Relaxed surfaces of Ca2Zn8Cu9 (R-3m)

Miller indices refer to the conventional cell with roughly a = 8.7 Å, c = 12.6 Å. A slab's termination, or an adsorbate's site, needn't be the most stable one. Unless it was free, the lattice is the bulk crystal's, which may come from another functional.

A (10-11) slab (8 Ca, 36 Cu and 32 Zn atoms), relaxed in r2SCAN:
76
Lattice="8.6707 0 0 0 9.8234 0 0 0 27.9417" pbc="T T F"
Cu 4.335 5.402 7.797
Ca 4.335 2.282 8.387
Ca 0 7.155 8.423
Zn 2.174 4.697 8.551
Zn 6.497 4.697 8.551
Zn 2.129 9.653 8.62
Zn 6.541 9.653 8.62
Cu 3.067 7.152 8.908
Cu 5.604 7.152 8.908
Cu 1.231 2.136 8.983
Cu 7.44 2.136 8.983
Zn 0 4.303 9.776
Zn 4.335 9.224 9.807
Zn 0 0.001 10.068
Zn 4.335 4.865 10.221
Cu 1.747 6.004 10.727
Cu 6.924 6.004 10.727
Cu 2.631 1.1 10.763
Cu 6.04 1.1 10.763
Cu 2.15 3.533 10.765
Cu 6.52 3.533 10.765
Cu 2.167 8.445 10.775
Cu 6.504 8.445 10.775
Zn 0 2.119 11.425
Zn 4.335 7.06 11.386
Zn 4.335 2.746 11.709
Zn 0 7.689 11.668
Cu 3.061 4.886 12.612
Cu 5.61 4.886 12.612
Cu 1.269 9.817 12.604
Cu 7.402 9.817 12.604
Ca 0 4.808 12.945
Zn 2.134 2.445 12.993
Zn 6.536 2.445 12.993
Zn 2.193 7.342 12.979
Zn 6.478 7.342 12.979
Ca 4.335 9.7 12.965
Cu 4.335 6.541 13.95
Cu 0 1.626 13.992
Zn 2.201 5.721 14.948
Zn 6.47 5.721 14.948
Zn 2.143 0.825 14.963
Zn 6.528 0.825 14.963
Ca 4.335 3.359 14.997
Ca 0 8.29 14.976
Cu 1.275 3.281 15.33
Cu 7.396 3.281 15.33
Cu 3.067 8.173 15.338
Cu 5.604 8.173 15.338
Zn 0 5.421 16.233
Zn 4.335 0.478 16.274
Zn 4.335 6.048 16.517
Zn 0 1.107 16.555
Cu 2.589 2.162 17.215
Cu 6.082 2.162 17.215
Cu 2.185 4.634 17.177
Cu 6.486 4.634 17.177
Cu 1.705 7.067 17.179
Cu 6.966 7.067 17.179
Cu 2.169 9.545 17.167
Cu 6.502 9.545 17.167
Zn 0 3.302 17.721
Zn 4.335 8.166 17.873
Zn 0 8.766 18.134
Zn 4.335 3.864 18.165
Cu 1.268 1.014 19.034
Cu 7.402 1.014 19.034
Cu 3.104 6.03 18.959
Cu 5.566 6.03 18.959
Zn 2.206 8.338 19.322
Zn 6.465 8.338 19.322
Zn 2.161 3.47 19.39
Zn 6.509 3.47 19.39
Ca 4.335 1.012 19.519
Ca 0 5.885 19.555
Cu 0 2.765 20.145

A (10-11) slab (4 Ca, 18 Cu and 16 Zn atoms), relaxed in r2SCAN with the first 13 atoms held:
38
Lattice="6.5513 0 0 -0.8135 6.5006 0 0 0 26.9485" pbc="T T F"
Cu 0.856 0.927 11.627
Cu 4.924 5.537 11.627
Zn 3.305 0.032 11.984
Ca 2.934 3.193 11.962
Zn 6.117 3.218 11.984
Cu 5.331 1.077 12.978
Zn 0.806 2.122 13.971
Zn 3.732 5.437 13.971
Ca 0.363 5.462 13.993
Cu 3.255 1.227 14.329
Cu 4.924 3.118 14.329
Zn 2.491 3.584 15.279
Zn 5.727 0.727 15.574
Ca 1.194 4.729 7.447
Zn 1.551 1.487 7.617
Zn 4.455 4.777 7.617
Cu 4.119 0.494 7.974
Cu 5.759 2.353 7.974
Zn 3.337 2.837 8.803
Zn -0.001 0.001 9.049
Cu 2.466 0.706 9.767
Cu 0.914 2.684 9.774
Cu 5.344 3.966 9.767
Cu 3.188 5.26 9.774
Zn 4.969 1.397 10.42
Zn 0.777 5.097 10.695
Cu 1.647 1.416 16.187
Cu 0.094 3.347 16.221
Cu 4.538 4.691 16.187
Cu 2.429 5.992 16.221
Zn 4.081 2.181 16.745
Zn 0.014 5.77 17.166
Cu 0.069 1.619 18.04
Cu 4.14 6.231 18.04
Zn 2.529 0.667 18.411
Zn 5.39 3.908 18.411
Ca 2.148 3.887 18.593
Cu 4.48 1.829 19.173

A (11-20) slab (6 Ca, 27 Cu and 24 Zn atoms), relaxed in r2SCAN with the first 19 atoms held:
57
Lattice="6.5513 0 0 1.627 9.6877 0 0 0 26.7649" pbc="T T F"
Cu 3.276 0 11.845
Zn 0.803 0.951 11.845
Ca 2.804 3.321 11.845
Zn 6.173 3.355 11.845
Zn 2.006 6.333 11.845
Ca 5.374 6.366 11.845
Zn 7.375 8.737 11.845
Cu 4.882 1.409 13.107
Cu 3.296 8.279 13.107
Cu 0.813 4.844 13.658
Zn 2.433 0.981 13.97
Cu 0.407 2.422 14.013
Cu 1.22 7.266 14.013
Zn 5.745 8.707 13.97
Zn 4.932 3.863 14.056
Zn 3.247 5.825 14.056
Cu 0 0 14.368
Cu 2.483 3.435 14.92
Cu 5.696 6.253 14.92
Ca 4.541 1.545 7.407
Ca 3.637 8.143 7.407
Zn 1.186 1.57 7.545
Zn 6.992 8.117 7.545
Cu 4.089 4.844 7.559
Zn 6.524 3.92 7.684
Zn 1.654 5.768 7.684
Cu 2.428 3.457 8.662
Cu 5.75 6.231 8.662
Cu 0 0 9.245
Zn 2.482 0.993 9.683
Cu 0.415 2.408 9.746
Zn 4.868 3.808 9.661
Zn 3.311 5.88 9.661
Cu 7.763 7.28 9.746
Zn 5.696 8.694 9.683
Cu 0.813 4.844 10.102
Cu 4.901 1.362 10.568
Cu 3.277 8.326 10.568
Ca 4.586 1.517 16.133
Zn 6.549 3.901 16.085
Zn 1.63 5.787 16.085
Ca 3.592 8.171 16.133
Zn 1.246 1.512 16.175
Cu 4.089 4.844 16.202
Zn 6.932 8.175 16.175
Cu 2.648 3.274 17.653
Cu 5.531 6.414 17.653
Cu 0 0 18.011
Cu 6.89 2.431 18.254
Cu 0.813 4.844 18.283
Cu 1.288 7.257 18.254
Zn 5.006 3.954 18.352
Zn 3.172 5.734 18.352
Zn 2.315 0.879 18.477
Zn 5.863 8.809 18.477
Cu 4.647 1.571 18.872
Cu 3.531 8.117 18.872

A (0001) slab (6 Ca, 27 Cu and 24 Zn atoms), relaxed in r2SCAN with the first 19 atoms held:
57
Lattice="8.6707 0 0 -4.3354 7.5091 0 0 0 26.5739" pbc="T T F"
Ca 0 5.006 11.736
Cu 2.522 0 11.857
Cu 6.148 0 11.857
Cu -1.261 2.184 11.857
Cu 1.261 2.184 11.857
Cu -3.074 5.325 11.857
Cu 3.074 5.325 11.857
Ca 4.335 2.503 11.977
Zn 0 0 13.101
Zn -2.125 3.779 13.764
Zn 2.125 3.779 13.764
Zn 0 7.459 13.764
Cu 0 2.503 13.97
Cu -2.168 6.258 13.97
Cu 2.168 6.258 13.97
Zn 2.125 1.227 14.176
Zn 6.546 1.227 14.176
Zn 4.335 5.056 14.176
Zn 0 5.006 14.838
Ca 0 0 7.416
Ca 0 5.006 7.475
Cu 3.12 0.346 7.771
Cu 5.551 0.346 7.771
Cu 1.86 2.529 7.771
Cu 6.811 2.529 7.771
Cu 3.075 4.634 7.771
Cu 5.595 4.634 7.771
Zn 4.335 2.503 8.355
Zn 0 2.489 9.488
Zn -2.18 6.265 9.488
Zn 2.18 6.265 9.488
Cu 2.142 1.237 9.791
Cu 6.529 1.237 9.791
Cu 4.335 5.036 9.791
Zn 4.335 0.058 10.02
Zn 2.218 3.726 10.02
Zn 6.453 3.726 10.02
Zn 0 0 10.618
Ca 4.335 2.503 15.954
Cu -1.273 2.825 16.051
Cu 1.273 2.825 16.051
Cu -2.526 4.994 16.051
Cu 2.526 4.994 16.051
Cu -1.252 7.199 16.051
Cu 1.252 7.199 16.051
Ca 0 0 16.218
Zn 0 5.006 17.509
Zn 2.22 1.282 18.026
Zn 6.45 1.282 18.026
Zn 4.335 4.945 18.026
Cu 4.335 0.04 18.164
Zn 0 2.528 18.237
Cu 2.203 3.734 18.164
Cu 6.468 3.734 18.164
Zn -2.146 6.245 18.237
Zn 2.146 6.245 18.237
Zn 4.335 2.503 18.918

A (01-12) slab (6 Ca, 27 Cu and 24 Zn atoms), relaxed in r2SCAN with the first 19 atoms held:
57
Lattice="6.5513 0 0 0 8.6707 0 0 0 28.6004" pbc="T T F"
Zn 3.305 2.211 12.383
Zn 4.935 4.335 12.354
Zn 3.305 6.46 12.383
Cu 0.856 3.074 12.812
Cu 0.856 5.597 12.812
Ca 1.177 0 12.925
Zn 4.546 0 12.892
Cu 5.331 2.168 13.825
Cu 5.331 6.503 13.825
Ca 2.934 4.335 14.724
Cu 3.255 1.261 14.837
Zn 6.117 4.335 14.757
Cu 3.255 7.41 14.837
Zn 5.727 0 15.295
Zn 0.806 2.125 15.266
Zn 0.806 6.546 15.266
Cu 1.649 0 16.247
Cu 4.924 2.522 16.247
Cu 4.924 6.148 16.247
Zn 5.913 0 7.656
Zn 4.025 1.948 7.67
Zn 4.025 6.723 7.67
Ca 1.872 4.335 7.91
Cu 1.717 1.23 8.093
Zn 5.115 4.335 8.095
Cu 1.717 7.44 8.093
Cu 6.146 2.205 8.878
Cu 6.146 6.466 8.878
Ca 3.724 0 9.937
Zn 0.382 0 10.003
Cu 4.028 3.071 10.023
Cu 4.028 5.6 10.023
Zn 1.583 2.24 10.437
Zn 6.511 4.335 10.368
Zn 1.583 6.431 10.437
Cu 5.735 1.84 11.362
Cu 2.435 4.335 11.409
Cu 5.735 6.831 11.362
Zn 4.132 0 17.221
Zn 2.473 2.117 17.225
Zn 2.473 6.554 17.225
Cu 0.048 1.243 17.646
Cu 0.048 7.428 17.646
Zn 3.693 4.335 17.722
Ca 0.354 4.335 17.821
Cu 4.519 2.142 18.633
Cu 4.519 6.529 18.633
Ca 2.227 0 19.743
Zn 5.424 0 19.704
Cu 2.485 3.054 19.726
Cu 2.485 5.616 19.726
Zn 0.107 2.19 20.036
Zn 0.107 6.48 20.036
Zn 4.717 4.335 20.248
Cu 0.704 4.335 20.779
Cu 4.354 1.919 20.964
Cu 4.354 6.751 20.964

A (01-11) slab (10 Ca, 45 Cu and 40 Zn atoms), relaxed in r2SCAN with the first 34 atoms held:
95
Lattice="8.6707 0 0 -4.3354 14.7351 0 0 0 25.4078" pbc="T T F"
Ca 0 13.356 10.741
Cu 2.168 1.18 10.803
Cu 6.503 1.18 10.803
Cu -1.813 8.548 10.803
Cu 1.813 8.548 10.803
Ca 0 3.74 10.864
Zn -2.211 11.168 10.929
Zn 2.211 11.168 10.929
Cu 3.074 3.474 11.077
Cu 5.597 3.474 11.077
Zn 4.335 9.619 11.437
Zn 0 10.163 11.817
Zn 0 0.745 11.942
Cu 4.335 5.454 11.879
Zn 4.335 1.29 12.322
Cu 3.074 7.435 12.682
Cu 5.597 7.435 12.682
Zn -2.125 14.475 12.83
Zn 2.125 14.475 12.83
Ca 0 7.169 12.895
Cu 1.813 2.361 12.956
Cu 6.858 2.361 12.956
Cu -2.168 9.728 12.956
Cu 2.168 9.728 12.956
Ca 4.335 12.288 13.018
Zn 2.211 4.981 13.083
Zn 6.46 4.981 13.083
Cu -1.261 12.022 13.23
Cu 1.261 12.022 13.23
Zn 4.335 3.432 13.591
Zn 0 3.976 13.971
Cu 0 14.002 14.033
Zn 4.335 9.293 14.095
Zn 0 9.837 14.475
Zn 4.335 8.111 7.67
Cu 0 3.159 7.919
Zn 0 13.452 7.869
Zn 4.335 13.596 8.204
Ca 4.335 4.876 8.463
Ca 0 9.851 8.545
Cu 2.338 0.009 8.623
Cu 6.333 0.009 8.623
Cu -1.295 5.075 8.574
Cu 1.295 5.075 8.574
Zn -2.186 12.215 8.556
Zn 2.186 12.215 8.556
Cu 2.252 7.385 8.682
Cu 6.419 7.385 8.682
Zn 2.152 2.651 8.809
Zn 6.519 2.651 8.809
Cu 3.036 9.749 8.966
Cu 5.635 9.749 8.966
Zn 0 1.052 9.284
Zn 4.335 1.493 9.431
Zn 0 6.962 9.692
Cu 4.335 11.646 9.755
Zn 4.335 7.445 10.249
Cu -3.059 13.61 10.628
Cu 3.059 13.61 10.628
Zn 2.209 5.955 10.712
Zn 6.462 5.955 10.712
Cu 3.095 1.247 14.834
Cu 5.576 1.247 14.834
Ca 0 0.991 14.997
Zn -2.174 8.29 14.964
Zn 2.174 8.29 14.964
Cu 2.212 3.536 15.111
Cu 6.458 3.536 15.111
Cu -2.602 10.896 15.114
Cu 2.602 10.896 15.114
Zn -2.105 13.494 15.185
Zn 2.105 13.494 15.185
Cu -1.278 5.845 15.275
Cu 1.278 5.845 15.275
Ca 4.335 6.057 15.325
Zn 0 11.932 15.88
Cu 0 7.83 16.098
Zn 4.335 12.529 16.207
Zn 4.335 3.106 16.452
Zn 0 3.624 16.621
Cu -1.252 9.778 16.857
Cu 1.252 9.778 16.857
Zn 2.023 2.041 17.103
Zn 6.648 2.041 17.103
Cu -2.114 12.083 17.19
Cu 2.114 12.083 17.19
Cu 2.255 4.67 17.27
Cu 6.416 4.67 17.27
Zn -2.092 7.232 17.309
Zn 2.092 7.232 17.309
Ca 4.335 9.6 17.319
Cu -3.072 14.431 17.29
Cu 3.072 14.431 17.29
Ca 0 14.618 17.42
Zn 0 5.852 17.712

A (11-23) slab (8 Ca, 36 Cu and 32 Zn atoms), relaxed in r2SCAN with the first 27 atoms held:
76
Lattice="6.5513 0 0 -0.8135 13.8788 0 0 0 27.6198" pbc="T T F"
Zn 1.62 3.42 12.119
Ca 1.177 10.347 12.211
Zn 4.546 10.336 12.179
Cu 2.462 5.753 12.297
Cu 5.331 12.693 12.297
Zn 0.379 1.171 12.414
Ca 3.748 1.159 12.383
Zn 3.305 8.087 12.474
Cu 5.738 3.39 13.177
Zn 4.935 6.085 13.188
Cu 0.856 7.427 13.177
Cu 3.255 12.197 13.562
Zn 0.806 13.155 13.662
Cu 5.331 8.63 13.81
Zn 3.305 4.105 13.957
Cu 0.856 5.063 14.057
Cu 3.255 9.833 14.443
Zn 5.727 11.175 14.432
Cu 4.924 13.87 14.443
Zn 0.806 9.173 15.145
Ca 1.177 2.222 15.237
Zn 4.546 2.21 15.206
Cu 5.331 4.567 15.323
Cu 1.649 11.507 15.323
Ca 2.934 6.912 15.409
Zn 6.117 6.924 15.44
Zn 2.491 13.84 15.501
Cu 4.927 0.702 7.784
Zn 2.323 1.681 7.776
Cu -0.466 11.051 7.915
Zn -0.047 13.521 8.234
Cu 0.033 2.304 8.473
Cu 4.087 12.256 8.531
Ca 1.993 4.692 9.042
Zn 1.63 11.537 9.093
Zn 5.327 4.619 9.202
Ca 3.794 9.183 9.158
Cu 2.392 13.858 9.284
Zn 4.118 2.38 9.45
Cu -0.39 6.889 9.376
Zn 0.408 9.253 9.352
Zn 5.816 0.319 10.187
Cu 1.709 1.737 10.231
Cu 5.713 11.425 10.215
Cu 4.073 6.433 10.555
Zn 1.64 7.446 10.646
Cu 6.139 2.889 10.807
Zn 3.285 12.229 10.968
Cu 0.837 13.179 11.029
Cu 4.029 4.066 11.408
Zn 0.043 5.414 11.429
Cu 5.717 8.167 11.401
Cu 4.957 9.109 16.203
Zn 4.072 11.858 16.188
Cu 0.091 13.198 16.213
Cu 3.269 4.067 16.563
Zn 0.822 5.038 16.64
Cu 5.347 0.495 16.813
Zn 2.477 9.839 16.969
Cu 0.051 10.834 17.072
Cu 3.218 1.627 17.384
Zn 5.7 3.061 17.408
Cu 4.9 5.805 17.531
Zn 0.821 1.017 18.171
Zn 3.727 7.964 18.16
Cu 4.512 10.362 18.233
Cu 1.759 3.42 18.349
Ca 0.339 8.057 18.384
Zn 5.348 12.643 18.415
Zn 2.546 5.749 18.479
Ca 2.129 12.584 18.582
Cu 0.06 5.001 19.025
Cu 4.914 1.087 19.141
Zn 4.19 3.816 19.266
Cu 0.005 2.709 19.826
Zn 2.644 1.745 19.85

A (02-21) slab (6 Ca, 27 Cu and 24 Zn atoms), relaxed in r2SCAN with the first 21 atoms held:
57
Lattice="8.6707 0 0 -4.3354 8.815 0 0 0 25.175" pbc="T T F"
Zn 0 5.156 10.465
Ca 4.335 7.509 11.11
Cu -1.261 7.303 11.381
Cu 1.261 7.303 11.381
Cu 4.335 0.605 11.676
Cu -2.168 5.012 11.676
Cu 2.168 5.012 11.676
Cu 3.074 2.721 11.97
Cu 5.597 2.721 11.97
Ca 0 2.515 12.242
Zn 4.335 4.868 12.887
Zn 2.211 0.44 12.958
Zn 6.46 0.44 12.958
Zn 0 5.489 13.122
Cu -2.522 6.683 13.476
Cu 2.522 6.683 13.476
Zn 0 7.876 13.829
Zn 2.125 4.111 13.993
Zn 6.546 4.111 13.993
Zn 4.335 8.497 14.065
Ca 4.335 2.035 14.71
Ca 0 3.955 7.516
Cu 3.125 3.925 8.082
Cu 5.546 3.925 8.082
Cu 2.215 1.662 8.166
Cu 6.456 1.662 8.166
Cu 4.335 6.091 8.279
Ca 0 8.047 8.542
Cu -3.053 8.168 8.55
Cu 3.053 8.168 8.55
Zn 0 1.415 9.224
Zn -2.125 5.903 9.264
Zn 2.125 5.903 9.264
Zn 4.335 2.115 9.472
Cu 1.658 3.315 9.911
Cu 7.013 3.315 9.911
Zn 4.335 4.496 10.344
Zn 2.224 0.767 10.433
Zn 6.447 0.767 10.433
Cu 1.272 1.822 14.874
Cu 7.398 1.822 14.874
Cu 0 3.961 15.239
Cu -2.105 8.371 15.24
Cu 2.105 8.371 15.24
Cu -1.265 6.036 15.641
Cu 1.265 6.036 15.641
Ca 4.335 5.792 15.888
Zn 2.108 3.715 16.592
Zn 6.563 3.715 16.592
Zn 0 8.51 16.654
Zn 4.335 8.794 16.744
Cu 2.321 1.239 17.096
Cu 6.35 1.239 17.096
Zn 0 2.387 17.202
Zn 4.335 2.667 17.513
Zn -2.24 7.486 17.457
Zn 2.24 7.486 17.457

A (12-32) slab (8 Ca, 36 Cu and 32 Zn atoms), relaxed in r2SCAN with the first 30 atoms held:
76
Lattice="9.8234 0 0 1.085 10.8132 0 0 0 25.2383" pbc="T T F"
Cu 1.085 5.883 10.711
Cu 3.541 5.599 10.923
Cu 8.453 5.599 10.923
Cu 5.997 5.314 11.134
Ca 9.737 8.66 11.404
Cu 2.198 1.726 11.464
Zn 4.331 3.305 11.473
Zn 4.627 0.751 11.745
Zn 9.538 0.82 11.693
Zn 9.837 3.481 11.709
Cu 4.884 7.448 11.888
Cu 6.539 9.267 12.218
Cu 7.11 0.272 12.548
Zn 2.156 4.239 12.726
Zn 2.455 6.901 12.742
Zn 7.367 6.97 12.691
Zn 7.663 4.415 12.963
Cu 9.795 5.995 12.971
Ca 3.342 9.874 13.032
Cu 5.997 2.407 13.301
Cu 3.541 2.122 13.513
Cu 8.453 2.122 13.513
Cu 1.085 1.838 13.725
Ca 4.825 5.184 13.994
Cu 8.195 9.063 14.055
Zn 10.327 10.642 14.063
Zn 4.926 0.005 14.3
Zn 10.623 8.088 14.335
Zn 5.712 8.157 14.284
Cu 9.795 3.972 14.478
Zn 1.268 2.871 7.606
Zn 0.798 0.255 7.726
Zn 6.488 3.171 7.701
Zn 6.728 0.521 7.844
Ca 2.246 6.017 7.827
Cu 8.687 2.098 7.857
Cu 3.552 9.116 8.333
Cu 6.075 9.285 8.305
Cu 8.5 9.026 8.506
Ca 3.746 1.292 8.623
Cu 1.108 8.76 8.631
Cu 7.045 5.339 8.869
Zn 9.289 6.809 8.903
Zn 9.433 4.288 9.001
Zn 4.9 7.026 9.043
Zn 4.705 4.371 9.072
Cu 8.697 0.1 9.393
Cu 0.474 1.987 9.717
Cu 2.245 3.75 9.847
Zn 7.031 7.662 10.151
Zn 7.35 10.399 10.192
Zn 2.486 10.455 10.162
Zn 2.768 7.883 10.372
Cu 4.858 9.513 10.414
Ca 7.174 2.562 10.48
Cu 1.675 5.753 14.776
Cu 3.324 7.606 15.075
Zn 7.308 3.432 15.235
Zn 7.13 0.622 15.445
Zn 2.388 3.437 15.364
Zn 2.728 0.918 15.587
Cu 4.763 2.651 15.628
Ca 8.29 6.51 15.775
Cu 2.157 9.757 15.814
Cu 9.551 9.37 16.136
Cu 4.572 9.488 16.062
Cu 7.014 9.164 16.214
Cu 3.368 5.472 16.554
Zn 5.265 7.159 16.634
Ca 9.75 1.652 16.688
Zn 1.444 7.424 16.744
Cu 4.976 0.519 16.771
Zn 5.737 4.639 16.946
Zn 0.766 4.826 16.905
Cu 6.607 2.287 17.229
Cu 8.283 4.086 17.367

A (21-31) slab (8 Ca, 36 Cu and 32 Zn atoms), relaxed in r2SCAN with the first 30 atoms held:
76
Lattice="6.5513 0 0 2.4405 15.1645 0 0 0 26.7049" pbc="T T F"
Cu 4.089 3.402 11.239
Cu 2.034 10.985 11.239
Zn 1.616 4.314 11.511
Cu 2.44 13.407 11.591
Zn 6.559 12.353 11.692
Cu 2.483 1.691 12.044
Ca 3.617 6.585 12.188
Zn 6.986 6.617 12.198
Zn 4.874 14.233 12.253
Cu 4.11 11.696 12.397
Cu 0.407 0.462 12.623
Cu 5.696 4.392 12.85
Zn 4.932 1.855 12.994
Zn 2.819 9.471 13.049
Ca 6.188 9.503 13.059
Cu 7.323 14.396 13.203
Zn 3.247 3.735 13.555
Cu 0.813 2.681 13.656
Zn 8.189 11.774 13.736
Cu 1.22 5.103 14.008
Cu 5.716 12.686 14.008
Zn 3.243 13.597 14.28
Cu 1.627 7.526 14.361
Zn 5.745 6.472 14.462
Cu 4.11 10.975 14.814
Ca 2.804 0.704 14.958
Zn 6.173 0.736 14.967
Zn 4.06 8.352 15.022
Cu 3.296 5.815 15.166
Cu 2.034 9.745 15.393
Ca 5.3 6.149 7.515
Zn 1.894 6.162 7.634
Zn 7.29 8.384 8.34
Cu 4.879 9.265 8.5
Cu 0.366 1.777 8.697
Cu 0.792 4.166 8.849
Zn 4.963 3.182 8.902
Zn 2.465 10.104 8.863
Cu 3.229 7.618 9.165
Ca 4.436 12.458 9.327
Zn 3.248 4.955 9.442
Zn 7.787 12.375 9.413
Cu 2.481 2.476 9.657
Cu 1.22 6.334 9.955
Cu 6.537 10.273 9.976
Ca 4.596 0.205 10.158
Zn 1.306 0.219 10.272
Zn 5.679 7.713 10.251
Cu 5.667 5.145 10.426
Zn 4.111 9.65 10.821
Cu 1.627 8.556 10.941
Zn 6.535 2.488 11.055
Zn 6.539 11.157 15.749
Zn 2.072 3.596 15.822
Ca 5.421 3.627 15.764
Cu 7.228 13.737 15.776
Cu 6.431 8.545 15.929
Zn 7.431 5.942 16.391
Cu 2.389 11.982 16.36
Zn 4.826 12.919 16.367
Cu 4.915 6.727 16.737
Cu 2.925 14.374 16.727
Zn 2.451 7.817 17.034
Cu 0.818 1.621 17.152
Zn 5.055 0.627 17.331
Cu 5.148 15.029 17.571
Zn 7.66 9.942 17.668
Zn 3.151 2.288 17.847
Cu 3.548 4.765 17.785
Ca 4.405 10.081 17.794
Cu 1.21 3.856 18.091
Cu 6.503 7.788 18.296
Cu 5.484 2.883 18.401
Zn 5.905 5.303 18.596
Cu 1.741 6.16 18.744
Zn 4.037 7.017 18.957

A (10-10) slab (10 Ca, 45 Cu and 40 Zn atoms), relaxed in r2SCAN:
95
Lattice="8.6707 0 0 0 12.6782 0 0 0 27.5849" pbc="T T F"
Zn 2.249 6.483 7.64
Cu 2.023 2.18 7.744
Zn 2.031 10.416 7.722
Cu 3.066 4.227 8.591
Zn 4.372 1.936 8.671
Ca 8.65 4.339 8.652
Ca 8.506 8.377 8.667
Cu 2.518 0.024 8.76
Cu 6.221 0.076 8.829
Cu 5.558 4.213 8.849
Zn 4.425 10.879 8.772
Zn 0.024 1.22 8.904
Cu 4.356 6.33 8.906
Zn 8.659 11.465 8.878
Cu 3.011 8.478 8.986
Cu 5.416 8.491 9.317
Zn 6.576 2.276 9.949
Cu 6.554 10.568 9.924
Zn 6.515 6.233 9.989
Zn 2.139 2.337 10.1
Zn 2.188 6.132 10.116
Cu 2.257 10.598 10.1
Cu 1.303 0.008 11.017
Cu 7.423 12.668 11.022
Ca 4.347 0.136 11.245
Cu 1.855 8.456 11.245
Zn 0.027 10.34 11.244
Cu 8.659 2.123 11.345
Zn 8.665 6.588 11.291
Cu 6.897 8.479 11.277
Zn 4.377 9.735 11.324
Ca 4.336 4.124 11.361
Zn 4.334 7.233 11.365
Cu 7.367 4.233 11.5
Cu 1.219 4.248 11.6
Cu 6.508 6.339 12.52
Zn 2.227 10.769 12.535
Zn 6.494 10.767 12.493
Zn 2.128 1.907 12.579
Zn 6.531 1.922 12.566
Cu 2.154 6.348 12.554
Cu 3.088 8.455 13.475
Cu 5.642 8.459 13.496
Zn 8.65 5.475 13.746
Zn 4.339 6.132 13.747
Zn 4.339 2.32 13.838
Zn 8.65 2.977 13.839
Cu 2.464 4.226 13.792
Cu 6.231 4.226 13.792
Ca 0.018 8.57 13.784
Cu 4.367 10.565 13.792
Ca 0.018 12.56 13.801
Cu 3.088 12.675 14.11
Cu 5.642 12.671 14.089
Cu 2.154 2.104 15.031
Zn 2.128 6.545 15.006
Zn 6.531 6.53 15.019
Cu 6.508 2.113 15.065
Zn 2.227 10.361 15.05
Zn 6.494 10.363 15.092
Cu 1.219 4.204 15.985
Cu 7.367 4.219 16.085
Zn 4.334 1.219 16.22
Ca 4.336 4.328 16.224
Cu 8.659 6.329 16.239
Zn 8.665 1.865 16.293
Ca 4.347 8.316 16.339
Zn 0.027 10.791 16.34
Zn 4.377 11.396 16.261
Cu 1.855 12.674 16.34
Cu 6.897 12.651 16.307
Cu 1.303 8.444 16.568
Cu 7.423 8.462 16.563
Zn 2.188 2.32 17.469
Zn 2.139 6.115 17.485
Cu 2.257 10.533 17.485
Zn 6.515 2.219 17.596
Zn 6.576 6.176 17.635
Cu 6.554 10.562 17.661
Cu 5.416 12.64 18.268
Cu 3.011 12.653 18.599
Cu 4.356 2.122 18.679
Cu 5.558 4.239 18.736
Zn 0.024 7.232 18.681
Zn 8.659 9.665 18.707
Cu 2.518 8.429 18.825
Cu 6.221 8.377 18.756
Zn 4.425 10.251 18.813
Ca 8.506 0.075 18.918
Ca 8.65 4.113 18.933
Zn 4.372 6.516 18.914
Cu 3.066 4.225 18.994
Cu 2.023 6.273 19.841
Zn 2.249 1.969 19.945
Zn 2.031 10.714 19.863
